Relaxed structures from a DFT study of Ni on Ga's site in Ga2O3 (C2/m)

They can include metastable forms and reference structures, such as a clean host or a free molecule. Learned potentials proposed many of the starting structures, and made any amorphous part.

A periodic cell (Ga67NiO102, charge -1, net moment 2 μB), relaxed in DD-r2SCAN (26.5% exact exchange):
170
Lattice="-3.3153 -4.5262 -11.2031 -1.3831 -12.0698 5.6015 -10.7797 6.0349 -5.6015" pbc="T T T"
Ga -13.399 1.507 -15.156
O -12.95 -4.527 -13.397
O -12.951 -1.511 -13.395
O -12.951 1.505 -13.392
Ga -10.096 -3.018 -12.852
Ga -10.095 0.001 -12.852
O -9.106 -4.524 -12.572
O -9.114 -1.511 -12.565
Ga -13.29 -6.038 -12.245
Ga -13.303 -3.019 -12.244
Ga -13.302 -0.004 -12.241
O -11.42 -6.036 -11.57
O -5.333 -4.523 -11.563
O -11.427 -3.017 -11.566
O -11.426 -0.006 -11.562
O -13.453 -7.545 -10.851
O -13.463 -4.524 -10.851
O -7.376 -6.031 -10.845
O -7.378 -3.02 -10.839
O -13.467 -1.51 -10.846
Ga -11.587 -10.564 -10.167
Ga -11.578 -7.545 -10.158
Ga -5.505 -6.033 -10.158
Ga -11.588 -4.526 -10.17
Ga -5.495 -3.011 -10.168
Ga -11.591 -1.509 -10.168
Ga -11.589 1.509 -10.168
O -9.698 -4.525 -9.858
O -9.685 -7.544 -9.845
O -3.604 -6.035 -9.845
O -9.696 -1.513 -9.84
O -9.701 1.5 -9.831
Ga -8.706 -0.004 -9.557
Ga -8.7 -9.055 -9.529
Ga -8.701 -6.032 -9.532
Ga -8.71 -3.024 -9.549
O -11.935 -12.074 -9.013
O -11.946 -9.062 -9.025
O -5.83 -7.542 -9.014
O -11.946 -6.026 -9.026
O -5.819 -4.515 -9.02
O -11.935 -3.015 -9.017
O -5.833 -1.506 -9.012
O -11.937 -0.001 -9.015
O -11.929 3.019 -9.014
O -8.256 -12.082 -7.784
O -8.184 -9.124 -7.817
O -8.183 -5.964 -7.819
O -8.255 -3.007 -7.79
O -8.257 -0.001 -7.792
Ga -5.391 -13.579 -7.25
Ga -5.399 -10.562 -7.25
Ga -11.476 -9.047 -7.258
Ga -11.474 -6.041 -7.259
Ga -5.396 -4.526 -7.251
Ga -11.475 -3.019 -7.254
Ga -11.479 0 -7.254
Ga -11.477 3.016 -7.252
Ga -5.421 -7.544 -7.237
Ga -5.386 -1.508 -7.25
O -4.404 -12.072 -6.97
O -10.499 -10.564 -6.968
O -4.412 -9.053 -6.975
O -10.535 -7.544 -6.999
O -4.41 -6.036 -6.974
O -10.496 -4.524 -6.972
O -4.401 -3.017 -6.967
O -10.494 -1.507 -6.969
O -10.494 1.507 -6.966
O -10.492 4.524 -6.965
Ga -8.598 -13.575 -6.629
Ga -8.589 -10.539 -6.643
Ni -8.58 -7.544 -6.606
Ga -8.587 -4.549 -6.647
Ga -2.51 -3.02 -6.637
Ga -8.595 -1.513 -6.638
Ga -8.596 1.507 -6.642
O -6.714 -13.587 -5.957
O -12.809 -9.063 -5.956
O -12.806 -6.026 -5.956
O -6.7 -4.498 -5.95
O -6.714 -1.498 -5.961
O -6.718 1.509 -5.959
O -6.701 -10.59 -5.947
O -6.657 -7.544 -5.892
O -8.759 -12.091 -5.238
O -8.746 -9.133 -5.211
O -8.745 -5.956 -5.214
O -2.684 -4.529 -5.242
O -8.756 -2.999 -5.245
O -2.674 -1.506 -5.241
O -8.76 0.003 -5.244
O -8.762 3.013 -5.243
Ga -6.881 -12.063 -4.564
Ga -6.895 -9.043 -4.57
Ga -12.956 -7.545 -4.57
Ga -6.895 -6.044 -4.57
Ga -6.882 -3.023 -4.567
Ga -6.883 -0.002 -4.567
Ga -6.889 3.017 -4.564
O -4.979 -15.085 -4.24
O -4.979 -12.076 -4.232
O -4.989 -9.058 -4.217
O -11.064 -7.547 -4.236
O -4.99 -6.027 -4.219
O -11.08 -4.525 -4.232
O -4.982 -3.006 -4.235
O -11.069 -1.514 -4.243
O -4.987 0.006 -4.234
O -11.072 1.506 -4.245
Ga -3.991 -13.58 -3.95
Ga -10.079 -9.063 -3.962
Ga -4.017 -7.542 -3.951
Ga -10.076 -6.033 -3.964
Ga -10.082 -3.023 -3.961
Ga -10.09 -0.003 -3.956
Ga -10.092 3.015 -3.953
Ga -4.004 -10.563 -3.948
Ga -4.009 -4.521 -3.946
Ga -3.998 -1.501 -3.948
O -7.207 -10.567 -3.401
O -7.245 -7.544 -3.392
O -7.208 -4.518 -3.404
O -7.222 -1.507 -3.414
O -7.229 1.506 -3.413
O -3.546 -13.58 -2.186
O -3.552 -10.56 -2.184
O -9.646 -9.057 -2.188
O -3.555 -7.541 -2.186
O -9.644 -6.036 -2.191
O -3.549 -4.52 -2.185
O -9.635 -3.019 -2.196
O -3.549 -1.505 -2.185
O -3.556 1.51 -2.183
Ga -6.773 -1.509 -1.65
Ga -6.767 -10.561 -1.644
Ga -6.775 -7.543 -1.644
Ga -6.768 -4.525 -1.645
O -5.783 -12.071 -1.353
O -5.787 -6.036 -1.357
O -11.871 -4.527 -1.364
O -5.785 -3.013 -1.362
O -5.789 -9.05 -1.348
Ga -3.889 -12.07 -1.033
Ga -3.895 -9.048 -1.035
Ga -9.978 -7.546 -1.045
Ga -3.895 -6.03 -1.033
Ga -9.972 -4.528 -1.043
Ga -3.894 -3.014 -1.027
Ga -3.896 0.001 -1.029
O -2.023 -9.048 -0.359
O -8.108 -7.548 -0.357
O -2.023 -6.036 -0.36
O -8.103 -4.527 -0.364
O -2.02 -3.016 -0.356
O -4.063 -10.555 0.365
O -4.062 -7.542 0.366
O -10.144 -6.041 0.354
O -4.061 -4.525 0.359
Ga -2.188 -10.564 1.038
Ga -2.186 -7.548 1.037
Ga -2.193 -4.526 1.046
O -6.377 -9.048 1.369
O -6.382 -6.036 1.351
Ga -5.389 -10.553 1.657
Ga -5.392 -7.536 1.659
O -2.53 -12.074 2.19
O -2.531 -9.055 2.191
O -2.509 -6.045 2.184
Ga -2.076 -12.071 3.951

A periodic cell (Ga67NiO102, charge +1), relaxed in r2SCAN:
170
Lattice="-3.3555 -4.5596 -11.2827 -1.3864 -12.1589 5.6413 -10.8701 6.0794 -5.6413" pbc="T T T"
Ga -13.532 1.519 -15.263
O -13.067 -4.555 -13.481
O -13.06 -1.52 -13.486
O -13.069 1.515 -13.489
Ga -10.181 -3.036 -12.943
Ga -10.179 0.002 -12.944
O -9.183 -1.516 -12.659
O -9.196 -4.559 -12.645
Ga -13.414 -6.075 -12.324
Ga -13.41 -3.036 -12.325
Ga -13.412 -0.003 -12.33
O -11.523 -6.076 -11.629
O -5.398 -4.564 -11.641
O -11.512 -3.043 -11.633
O -11.514 0.004 -11.642
O -13.583 -7.597 -10.916
O -7.455 -6.086 -10.916
O -13.574 -4.558 -10.919
O -7.447 -3.039 -10.929
O -13.568 -1.52 -10.923
Ga -5.56 -6.08 -10.251
Ga -11.68 -10.631 -10.229
Ga -11.699 -7.597 -10.232
Ga -11.679 -4.563 -10.229
Ga -5.568 -3.046 -10.232
Ga -11.676 -1.523 -10.235
Ga -11.681 1.516 -10.241
O -9.786 -7.599 -9.91
O -3.655 -6.082 -9.906
O -9.759 -4.578 -9.865
O -9.765 -1.524 -9.904
O -9.758 1.526 -9.921
Ga -8.78 -9.092 -9.606
Ga -8.78 -6.106 -9.604
Ga -8.774 -3.045 -9.619
Ga -8.778 -0.002 -9.614
O -12.028 -12.15 -9.076
O -12.023 -9.11 -9.06
O -5.93 -7.602 -9.101
O -12.023 -6.085 -9.059
O -5.936 -4.572 -9.072
O -12.027 -3.044 -9.074
O -5.921 -1.522 -9.077
O -12.023 0 -9.079
O -12.033 3.035 -9.085
O -8.3 -12.144 -7.85
O -8.328 -9.033 -7.788
O -8.329 -6.164 -7.786
O -8.302 -3.053 -7.843
O -8.31 0 -7.843
Ga -5.445 -13.678 -7.305
Ga -5.443 -10.636 -7.305
Ga -11.538 -9.12 -7.294
Ga -5.46 -7.6 -7.343
Ga -11.539 -6.077 -7.294
Ga -5.445 -4.564 -7.303
Ga -11.565 -3.039 -7.301
Ga -5.447 -1.523 -7.303
Ga -11.564 0 -7.302
Ga -11.57 3.04 -7.309
O -4.457 -12.155 -7.011
O -10.557 -10.641 -7.012
O -4.467 -9.106 -7.009
O -10.497 -7.598 -7.008
O -4.468 -6.094 -7.008
O -10.559 -4.556 -7.008
O -4.458 -3.046 -7.014
O -10.57 -1.521 -7.012
O -10.572 1.523 -7.02
O -10.576 4.561 -7.022
Ga -8.663 -13.681 -6.697
Ga -8.663 -10.649 -6.685
Ga -8.665 -4.549 -6.68
Ga -2.539 -3.041 -6.697
Ga -8.664 -1.517 -6.686
Ga -8.665 1.522 -6.684
Ni -8.663 -7.598 -6.598
O -6.783 -13.673 -6.001
O -6.791 -10.614 -6
O -12.891 -9.111 -6.012
O -6.852 -7.598 -6.048
O -12.891 -6.092 -6.01
O -6.791 -4.584 -5.996
O -6.783 -1.527 -5.995
O -6.781 1.523 -5.998
O -8.832 -12.139 -5.284
O -8.841 -9.039 -5.318
O -8.842 -6.158 -5.316
O -2.701 -4.56 -5.287
O -8.834 -3.058 -5.276
O -2.709 -1.523 -5.287
O -8.833 -0.001 -5.279
O -8.832 3.046 -5.283
Ga -6.951 -12.167 -4.592
Ga -6.93 -9.129 -4.582
Ga -13.089 -7.601 -4.599
Ga -6.929 -6.068 -4.58
Ga -6.948 -3.032 -4.586
Ga -6.947 0.004 -4.588
Ga -6.939 3.044 -4.591
O -5.048 -15.203 -4.267
O -5.047 -12.152 -4.268
O -5.034 -9.112 -4.281
O -11.176 -7.6 -4.278
O -5.031 -6.086 -4.278
O -11.148 -4.565 -4.277
O -5.041 -3.048 -4.265
O -11.164 -1.518 -4.261
O -5.036 -0.001 -4.269
O -11.165 1.52 -4.264
Ga -4.059 -13.679 -3.981
Ga -4.043 -10.639 -3.981
Ga -10.188 -9.105 -3.967
Ga -4.027 -7.6 -3.977
Ga -10.191 -6.093 -3.966
Ga -4.036 -4.561 -3.981
Ga -10.172 -3.037 -3.968
Ga -4.048 -1.523 -3.981
Ga -10.169 0.002 -3.975
Ga -10.17 3.04 -3.979
O -7.282 -7.599 -3.452
O -7.324 -10.631 -3.444
O -7.322 -4.569 -3.438
O -7.302 -1.518 -3.429
O -7.294 1.526 -3.433
O -3.587 -13.681 -2.21
O -3.575 -10.639 -2.211
O -9.691 -9.112 -2.208
O -3.572 -7.601 -2.205
O -9.695 -6.082 -2.207
O -3.581 -4.566 -2.205
O -9.704 -3.038 -2.196
O -3.582 -1.522 -2.206
O -3.572 1.519 -2.21
Ga -6.838 -10.64 -1.664
Ga -6.83 -7.602 -1.665
Ga -6.839 -4.562 -1.659
Ga -6.833 -1.519 -1.655
O -5.843 -12.158 -1.386
O -5.838 -9.123 -1.39
O -5.842 -6.081 -1.376
O -11.966 -4.56 -1.378
O -5.844 -3.044 -1.38
Ga -3.926 -12.16 -1.057
Ga -3.932 -3.043 -1.051
Ga -3.931 0 -1.051
Ga -3.925 -9.124 -1.05
Ga -10.054 -7.597 -1.035
Ga -3.93 -6.084 -1.047
Ga -10.059 -4.559 -1.041
O -2.032 -9.125 -0.359
O -8.159 -7.591 -0.355
O -2.035 -6.08 -0.358
O -2.04 -3.042 -0.369
O -8.169 -4.561 -0.349
O -4.087 -10.647 0.351
O -4.09 -7.602 0.352
O -10.219 -6.075 0.363
O -4.098 -4.559 0.366
Ga -2.201 -10.64 1.042
Ga -2.203 -7.599 1.048
Ga -2.2 -4.563 1.031
O -6.413 -9.115 1.372
O -6.404 -6.06 1.411
Ga -5.425 -10.641 1.656
Ga -5.421 -7.596 1.658
O -2.551 -12.158 2.2
O -2.549 -9.121 2.202
O -2.575 -6.073 2.208
Ga -2.092 -12.159 3.977

A periodic cell (Ga67NiO102, net moment 1 μB), relaxed in r2SCAN:
170
Lattice="-3.3555 -4.5596 -11.2827 -1.3864 -12.1589 5.6413 -10.8701 6.0794 -5.6413" pbc="T T T"
Ga -13.529 1.516 -15.264
O -13.071 -4.555 -13.484
O -13.067 -1.521 -13.486
O -13.07 1.511 -13.488
Ga -10.189 -3.037 -12.94
Ga -10.188 0.001 -12.939
O -9.193 -4.556 -12.661
O -9.193 -1.518 -12.656
Ga -13.412 -6.079 -12.328
Ga -13.426 -3.036 -12.327
Ga -13.426 -0.006 -12.33
O -11.524 -6.074 -11.639
O -5.39 -4.559 -11.648
O -11.529 -3.037 -11.64
O -11.529 -0.001 -11.641
O -13.57 -7.598 -10.922
O -7.45 -6.075 -10.935
O -13.582 -4.556 -10.921
O -7.446 -3.04 -10.927
O -13.586 -1.52 -10.922
Ga -11.677 -10.631 -10.227
Ga -11.678 -7.594 -10.232
Ga -5.562 -6.077 -10.249
Ga -11.688 -4.557 -10.233
Ga -5.556 -3.04 -10.239
Ga -11.692 -1.521 -10.236
Ga -11.69 1.514 -10.238
O -9.768 -7.587 -9.913
O -3.651 -6.083 -9.913
O -9.779 -4.554 -9.913
O -9.782 -1.52 -9.906
O -9.786 1.509 -9.898
Ga -8.775 -9.094 -9.588
Ga -8.773 -6.069 -9.607
Ga -8.783 -3.037 -9.623
Ga -8.784 -0.005 -9.614
O -12.032 -12.152 -9.074
O -12.019 -9.108 -9.062
O -5.923 -7.601 -9.103
O -12.025 -6.081 -9.066
O -5.901 -4.559 -9.085
O -12.045 -3.038 -9.076
O -5.904 -1.526 -9.074
O -12.049 -0.002 -9.076
O -12.038 3.037 -9.084
O -8.27 -6.038 -7.859
O -8.305 -3.023 -7.852
O -8.311 -12.149 -7.836
O -8.309 -9.094 -7.805
O -8.316 0.004 -7.841
Ga -5.441 -13.68 -7.305
Ga -5.45 -10.64 -7.301
Ga -11.527 -9.112 -7.294
Ga -5.489 -7.601 -7.331
Ga -11.523 -6.079 -7.301
Ga -5.449 -4.563 -7.308
Ga -11.569 -3.035 -7.305
Ga -5.438 -1.525 -7.301
Ga -11.573 0.002 -7.306
Ga -11.571 3.041 -7.31
O -4.451 -12.158 -7.017
O -10.571 -10.646 -7.003
O -4.476 -9.106 -7.015
O -10.496 -7.595 -7.023
O -4.476 -6.096 -7.014
O -10.564 -4.545 -7.015
O -4.448 -3.047 -7.015
O -10.578 -1.515 -7.016
O -10.579 1.521 -7.015
O -10.576 4.56 -7.021
Ga -8.668 -13.676 -6.686
Ga -8.666 -10.63 -6.662
Ga -8.65 -4.559 -6.715
Ga -2.533 -3.042 -6.696
Ga -8.666 -1.516 -6.686
Ga -8.668 1.52 -6.68
Ni -8.654 -7.593 -6.62
O -6.775 -13.683 -5.999
O -6.774 -10.649 -5.987
O -12.89 -9.114 -6.011
O -6.856 -7.603 -6.035
O -12.882 -6.089 -6.013
O -6.775 -4.553 -5.99
O -6.775 -1.515 -5.996
O -6.776 1.521 -5.99
O -8.832 -12.172 -5.273
O -8.832 -6.097 -5.299
O -2.709 -4.56 -5.286
O -8.831 -3.038 -5.286
O -2.697 -1.522 -5.288
O -8.834 0.003 -5.278
O -8.833 3.042 -5.276
O -8.831 -9.176 -5.241
Ga -6.943 -12.168 -4.589
Ga -6.97 -9.142 -4.573
Ga -13.068 -7.604 -4.602
Ga -6.958 -6.069 -4.589
Ga -6.946 -3.034 -4.595
Ga -6.942 0.004 -4.589
Ga -6.94 3.044 -4.588
O -5.031 -15.2 -4.272
O -5.033 -12.162 -4.266
O -5.053 -9.114 -4.275
O -11.158 -7.611 -4.273
O -5.048 -6.083 -4.278
O -11.152 -4.567 -4.271
O -5.036 -3.037 -4.265
O -11.163 -1.524 -4.266
O -5.03 0.004 -4.265
O -11.168 1.517 -4.267
Ga -4.039 -13.68 -3.982
Ga -4.054 -10.634 -3.981
Ga -10.176 -9.134 -3.964
Ga -4.052 -7.6 -3.977
Ga -10.169 -6.093 -3.981
Ga -4.049 -4.561 -3.982
Ga -10.164 -3.043 -3.981
Ga -4.037 -1.518 -3.984
Ga -10.173 -0.002 -3.977
Ga -10.175 3.037 -3.978
O -7.289 -10.658 -3.417
O -7.295 -7.599 -3.44
O -7.31 -4.557 -3.433
O -7.299 -1.516 -3.434
O -7.296 1.524 -3.432
O -3.573 -13.683 -2.21
O -3.58 -10.636 -2.209
O -9.701 -9.119 -2.193
O -3.584 -7.599 -2.205
O -9.699 -6.083 -2.207
O -3.586 -4.563 -2.207
O -9.702 -3.039 -2.205
O -3.573 -1.519 -2.211
O -3.571 1.524 -2.206
Ga -6.831 -7.603 -1.662
Ga -6.831 -4.559 -1.659
Ga -6.83 -1.516 -1.66
Ga -6.822 -10.649 -1.646
O -5.827 -12.167 -1.367
O -5.837 -9.122 -1.373
O -5.842 -6.081 -1.376
O -11.96 -4.56 -1.379
O -5.84 -3.039 -1.381
Ga -3.912 -12.162 -1.055
Ga -3.927 0.001 -1.051
Ga -3.926 -9.12 -1.045
Ga -10.052 -7.598 -1.039
Ga -3.934 -6.079 -1.041
Ga -10.051 -4.559 -1.047
Ga -3.931 -3.037 -1.049
O -2.035 -9.121 -0.36
O -8.161 -7.596 -0.352
O -2.04 -6.08 -0.359
O -8.164 -4.559 -0.353
O -2.039 -3.042 -0.369
O -4.083 -10.645 0.355
O -4.093 -7.601 0.361
O -10.215 -6.076 0.363
O -4.099 -4.559 0.363
Ga -2.194 -10.641 1.042
Ga -2.204 -7.601 1.049
Ga -2.206 -4.564 1.036
O -6.413 -9.113 1.379
O -6.409 -6.061 1.394
Ga -5.421 -10.635 1.662
Ga -5.424 -7.589 1.673
O -2.545 -12.162 2.197
O -2.55 -9.124 2.203
O -2.561 -6.08 2.206
Ga -2.085 -12.159 3.973

A periodic cell (Ga67NiO102, charge -1, net moment 2 μB), relaxed in r2SCAN:
170
Lattice="-3.3555 -4.5596 -11.2827 -1.3864 -12.1589 5.6413 -10.8701 6.0794 -5.6413" pbc="T T T"
Ga -13.522 1.518 -15.261
O -13.059 -4.561 -13.492
O -13.059 -1.523 -13.489
O -13.06 1.515 -13.487
Ga -10.191 -3.04 -12.946
Ga -10.19 0.003 -12.946
O -9.193 -4.557 -12.664
O -9.2 -1.521 -12.657
Ga -13.409 -6.083 -12.333
Ga -13.423 -3.041 -12.332
Ga -13.422 -0.004 -12.33
O -11.523 -6.08 -11.65
O -5.389 -4.557 -11.642
O -11.529 -3.039 -11.646
O -11.529 -0.005 -11.642
O -13.572 -7.601 -10.931
O -7.448 -6.076 -10.923
O -13.581 -4.558 -10.93
O -7.449 -3.041 -10.919
O -13.585 -1.521 -10.925
Ga -11.689 -10.641 -10.237
Ga -11.679 -7.601 -10.229
Ga -5.561 -6.077 -10.23
Ga -11.69 -4.56 -10.241
Ga -5.55 -3.034 -10.239
Ga -11.693 -1.52 -10.239
Ga -11.691 1.52 -10.239
O -9.771 -7.599 -9.914
O -3.645 -6.079 -9.913
O -9.784 -4.56 -9.925
O -9.783 -1.524 -9.908
O -9.788 1.512 -9.9
Ga -8.779 -9.12 -9.59
Ga -8.779 -6.078 -9.592
Ga -8.79 -3.046 -9.615
Ga -8.785 -0.004 -9.623
O -12.047 -12.163 -9.078
O -12.058 -9.128 -9.088
O -5.897 -7.598 -9.079
O -12.057 -6.072 -9.09
O -5.886 -4.548 -9.084
O -12.048 -3.038 -9.081
O -5.899 -1.517 -9.077
O -12.049 -0.001 -9.08
O -12.042 3.041 -9.079
O -8.248 -9.182 -7.865
O -8.248 -6.018 -7.867
O -8.321 -12.169 -7.839
O -8.319 -3.031 -7.845
O -8.322 -0.001 -7.847
Ga -5.442 -13.679 -7.304
Ga -5.45 -10.64 -7.304
Ga -11.569 -9.11 -7.311
Ga -5.476 -7.6 -7.291
Ga -11.568 -6.088 -7.312
Ga -5.447 -4.56 -7.305
Ga -11.573 -3.043 -7.308
Ga -5.437 -1.519 -7.303
Ga -11.577 -0.001 -7.308
Ga -11.575 3.038 -7.306
O -4.448 -12.161 -7.022
O -10.588 -10.64 -7.02
O -4.456 -9.119 -7.027
O -10.614 -7.6 -7.049
O -4.455 -6.082 -7.026
O -10.585 -4.559 -7.024
O -4.444 -3.039 -7.019
O -10.584 -1.519 -7.02
O -10.584 1.517 -7.017
O -10.582 4.557 -7.017
Ga -8.673 -13.674 -6.679
Ga -8.665 -10.615 -6.692
Ga -8.662 -4.585 -6.696
Ga -2.538 -3.043 -6.686
Ga -8.67 -1.525 -6.687
Ga -8.671 1.518 -6.691
Ni -8.653 -7.6 -6.649
O -6.774 -13.686 -5.998
O -6.761 -10.666 -5.987
O -12.914 -9.129 -5.997
O -12.911 -6.071 -5.996
O -6.76 -4.533 -5.99
O -6.773 -1.51 -6.001
O -6.777 1.52 -6
O -6.724 -7.6 -5.936
O -8.834 -12.178 -5.278
O -8.82 -9.194 -5.254
O -8.819 -6.006 -5.257
O -2.712 -4.562 -5.282
O -8.831 -3.023 -5.285
O -2.702 -1.518 -5.281
O -8.835 0.002 -5.284
O -8.837 3.035 -5.282
Ga -6.94 -12.152 -4.595
Ga -6.955 -9.11 -4.602
Ga -13.061 -7.601 -4.601
Ga -6.955 -6.088 -4.602
Ga -6.941 -3.045 -4.598
Ga -6.942 -0.002 -4.598
Ga -6.948 3.039 -4.595
O -5.023 -15.197 -4.268
O -5.024 -12.165 -4.261
O -11.155 -7.603 -4.264
O -11.17 -4.559 -4.261
O -5.027 -3.029 -4.263
O -11.16 -1.525 -4.271
O -5.031 0.005 -4.262
O -11.162 1.517 -4.273
O -5.034 -9.124 -4.246
O -5.035 -6.072 -4.248
Ga -4.028 -13.68 -3.976
Ga -4.04 -10.64 -3.975
Ga -10.161 -9.129 -3.989
Ga -4.052 -7.597 -3.977
Ga -10.158 -6.078 -3.991
Ga -4.045 -4.555 -3.972
Ga -10.165 -3.046 -3.987
Ga -4.034 -1.513 -3.973
Ga -10.173 -0.003 -3.982
Ga -10.175 3.037 -3.979
O -7.278 -10.645 -3.426
O -7.315 -7.599 -3.418
O -7.279 -4.552 -3.429
O -7.292 -1.518 -3.438
O -7.298 1.518 -3.438
O -3.568 -13.68 -2.201
O -3.574 -10.638 -2.199
O -9.715 -9.124 -2.204
O -3.576 -7.596 -2.201
O -9.712 -6.081 -2.206
O -3.572 -4.553 -2.2
O -9.703 -3.042 -2.211
O -3.571 -1.516 -2.2
O -3.577 1.521 -2.198
Ga -6.821 -10.639 -1.658
Ga -6.83 -7.598 -1.658
Ga -6.822 -4.558 -1.66
Ga -6.827 -1.519 -1.664
O -5.829 -12.16 -1.365
O -5.836 -9.117 -1.361
O -5.834 -6.08 -1.369
O -11.964 -4.561 -1.376
O -5.832 -3.035 -1.375
Ga -10.057 -7.602 -1.054
Ga -10.051 -4.562 -1.052
Ga -3.92 -12.159 -1.042
Ga -3.927 -9.115 -1.043
Ga -3.927 -6.074 -1.04
Ga -3.927 -3.036 -1.034
Ga -3.928 0.001 -1.037
O -2.039 -9.116 -0.359
O -8.17 -7.604 -0.357
O -2.038 -6.08 -0.36
O -8.165 -4.56 -0.364
O -2.035 -3.038 -0.357
O -4.094 -10.634 0.365
O -4.094 -7.598 0.366
O -10.222 -6.085 0.354
O -4.094 -4.558 0.36
Ga -2.202 -10.642 1.046
Ga -2.201 -7.603 1.045
Ga -2.209 -4.56 1.053
O -6.424 -9.115 1.381
O -6.428 -6.079 1.365
Ga -5.428 -10.632 1.67
Ga -5.432 -7.591 1.673
O -2.556 -12.163 2.205
O -2.556 -9.122 2.206
O -2.535 -6.089 2.2
Ga -2.087 -12.16 3.977
